Relaxed crystal structures

NdRh2P2 (P4/nmm), relaxed in r2SCAN:
{"group": "P4/nmm", "origin": 2, "cell": {"a": 4.155, "c": 9.55}, "sites": [["Nd", "2c", 0.25, 0.25, 0.2579], ["Rh", "2a", 0.75, 0.25, 0], ["Rh", "2c", 0.25, 0.25, 0.6111], ["P", "2b", 0.75, 0.25, 0.5], ["P", "2c", 0.25, 0.25, 0.8621]]}

NdRu2P2 (I4/mmm), relaxed in r2SCAN:
{"group": "I4/mmm", "cell": {"a": 4.049, "c": 10.121}, "sites": [["Nd", "2a", 0, 0, 0], ["Ru", "4d", 0, 0.5, 0.25], ["P", "4e", 0, 0, 0.3647]]}

NdIr2P2 (P4/nmm), relaxed in r2SCAN:
{"group": "P4/nmm", "origin": 2, "cell": {"a": 4.159, "c": 9.583}, "sites": [["Nd", "2c", 0.25, 0.25, 0.2573], ["Ir", "2a", 0.75, 0.25, 0], ["Ir", "2c", 0.25, 0.25, 0.6122], ["P", "2b", 0.75, 0.25, 0.5], ["P", "2c", 0.25, 0.25, 0.8602]]}

LaCu2P2 (P4/nmm), relaxed in r2SCAN:
{"group": "P4/nmm", "origin": 2, "cell": {"a": 4.244, "c": 9.311}, "sites": [["La", "2c", 0.25, 0.25, 0.255], ["Cu", "2a", 0.75, 0.25, 0], ["Cu", "2c", 0.25, 0.25, 0.6159], ["P", "2b", 0.75, 0.25, 0.5], ["P", "2c", 0.25, 0.25, 0.8671]]}

LaPt2P2 (P4/nmm), relaxed in r2SCAN:
{"group": "P4/nmm", "origin": 2, "cell": {"a": 4.36, "c": 9.493}, "sites": [["La", "2c", 0.25, 0.25, 0.2525], ["Pt", "2a", 0.75, 0.25, 0], ["Pt", "2c", 0.25, 0.25, 0.6117], ["P", "2b", 0.75, 0.25, 0.5], ["P", "2c", 0.25, 0.25, 0.8687]]}

LaCu2P2 (I4/mmm), relaxed in PBEsol:
{"group": "I4/mmm", "cell": {"a": 3.878, "c": 10.88}, "sites": [["La", "2a", 0, 0, 0], ["Cu", "4d", 0, 0.5, 0.25], ["P", "4e", 0, 0, 0.3707]]}

NbCu2P2 (P-3m1), relaxed in r2SCAN:
{"group": "P-3m1", "cell": {"a": 3.709, "c": 6.112}, "sites": [["Nb", "1a", 0, 0, 0], ["Cu", "2d", "1/3", "2/3", 0.6324], ["P", "2d", "1/3", "2/3", 0.2442]]}

Au2PbP2 (Cmcm), relaxed in r2SCAN:
{"group": "Cmcm", "cell": {"a": 3.283, "b": 11.447, "c": 11.255}, "sites": [["Pb", "4c", 0, 0.4762, 0.25], ["Au", "4a", 0, 0, 0], ["Au", "4c", 0, 0.2234, 0.25], ["P", "8f", 0, 0.2014, 0.0435]]}

ThRh2P2 (P4/nmm), relaxed in PBEsol:
{"group": "P4/nmm", "origin": 2, "cell": {"a": 4.161, "c": 9.411}, "sites": [["Th", "2c", 0.25, 0.25, 0.2537], ["Rh", "2a", 0.75, 0.25, 0], ["Rh", "2c", 0.25, 0.25, 0.6118], ["P", "2b", 0.75, 0.25, 0.5], ["P", "2c", 0.25, 0.25, 0.8628]]}

ThCu2P2 (P4/nmm), relaxed in r2SCAN:
{"group": "P4/nmm", "origin": 2, "cell": {"a": 4.327, "c": 8.754}, "sites": [["Th", "2c", 0.25, 0.25, 0.2587], ["Cu", "2a", 0.75, 0.25, 0], ["Cu", "2c", 0.25, 0.25, 0.6134], ["P", "2b", 0.75, 0.25, 0.5], ["P", "2c", 0.25, 0.25, 0.8721]]}

ScCu2P2 (P-3m1), relaxed in r2SCAN:
{"group": "P-3m1", "cell": {"a": 3.796, "c": 6.163}, "sites": [["Sc", "1a", 0, 0, 0], ["Cu", "2d", "1/3", "2/3", 0.6357], ["P", "2d", "1/3", "2/3", 0.2513]]}

YCu2P2 (P-3m1), relaxed in PBEsol:
{"group": "P-3m1", "cell": {"a": 3.863, "c": 6.318}, "sites": [["Y", "1a", 0, 0, 0], ["Cu", "2d", "1/3", "2/3", 0.6384], ["P", "2d", "1/3", "2/3", 0.267]]}
